Relaxed structures from a DFT study of the aqueous cleavage of the Si-O bond of Si(OH)2F-OSiH3 (a cluster model of SiO2) by OH⁻; 3 further explicit waters

They can include metastable forms and fragments. Learned potentials proposed many of the starting structures.

The reactants' complex (1 F, 12 H, 7 O and 2 Si atoms, charge -1, singlet), relaxed in B3LYP-D4 in a continuum of water:
22
pbc="F F F"
O -0.842 -1.424 -0.613
Si -1.705 -0.52 0.348
O -1.1 -0.292 1.855
F -3.175 -1.168 0.629
O -2.097 0.943 -0.289
Si -1.546 2.415 -0.754
O 1.023 -0.174 -1.985
O 1.557 -0.744 2.011
O 2.259 1.109 0.071
O 1.082 -2.931 0.37
H 0.592 0.396 -2.639
H -0.121 -0.439 1.968
H -0.406 2.839 0.099
H -1.099 2.37 -2.168
H -2.652 3.394 -0.622
H 0.275 -0.65 -1.507
H 1.519 -1.584 1.495
H 1.874 -0.073 1.359
H 1.802 0.709 -0.714
H 1.765 1.921 0.261
H 0.304 -2.413 -0.005
H 0.689 -3.686 0.832

The products' complex (1 F, 12 H, 7 O and 2 Si atoms, charge -1, singlet), relaxed in B3LYP-D4 in a continuum of water:
22
pbc="F F F"
O 0.111 -0.825 -1.553
Si 0.464 -2.195 -0.778
O -0.829 -3.071 -0.327
F 1.189 -3.164 -1.853
O 0.326 1.372 -0.291
Si 0.085 2.815 -0.978
O 1.475 -1.977 0.476
O -1.062 0.505 1.778
O 2.562 0.446 0.711
O -2.54 -1.671 1.175
H 0.188 0.08 -1.065
H -1.503 -2.595 0.236
H -0.956 3.615 -0.263
H 1.325 3.65 -0.995
H -0.368 2.696 -2.398
H 1.959 -1.106 0.559
H -1.572 1.249 2.13
H -0.555 0.877 0.993
H 1.756 0.906 0.317
H 3.285 0.615 0.089
H -3.299 -1.384 0.645
H -2.042 -0.836 1.391

An intermediate (1 F, 12 H, 7 O and 2 Si atoms, charge -1, singlet), relaxed in B3LYP-D4 in a continuum of water:
22
pbc="F F F"
O -1.669 -2.121 -0.221
Si -0.069 -1.662 -0.454
O 0.287 -0.479 -1.61
F 0.092 -2.892 -1.708
O -0.235 -0.431 0.769
Si 0.658 0.001 2.067
O 1.181 -2.389 0.404
O -0.523 3.392 -0.178
O 1.603 1.846 -1.152
O -2.312 1.27 0.309
H -1.942 -2.832 -0.819
H 0.46 -0.845 -2.489
H 2.069 0.306 1.709
H 0.051 1.233 2.634
H 0.659 -1.04 3.127
H 1.554 -3.165 -0.037
H 0.257 2.886 -0.498
H -1.202 2.699 -0.019
H 2.285 1.663 -0.49
H 1.148 0.978 -1.298
H -2.755 0.984 -0.503
H -1.597 0.6 0.457

An intermediate (1 F, 12 H, 7 O and 2 Si atoms, charge -1, singlet), relaxed in B3LYP-D4 in a continuum of water:
22
pbc="F F F"
O -1.603 -0.73 -1.78
Si -0.138 -0.142 -1.235
O -0.012 1.378 -0.631
F 0.332 0.356 -2.803
O 1.164 -1.165 -1.078
Si 2.486 -1.493 -1.998
O -0.71 -0.868 0.457
O -0.528 1.919 1.869
O 0.941 -0.114 2.386
O -2.66 0.536 1.57
H -1.757 -0.549 -2.718
H -0.211 1.594 0.341
H 3.295 -0.274 -2.247
H 3.311 -2.468 -1.244
H 2.106 -2.097 -3.3
H -1.548 -0.439 0.813
H -0.422 2.834 2.164
H 0.727 -0.481 3.256
H 0.423 0.767 2.318
H -0.034 -0.734 1.189
H -3.25 0.957 0.927
H -1.911 1.213 1.743
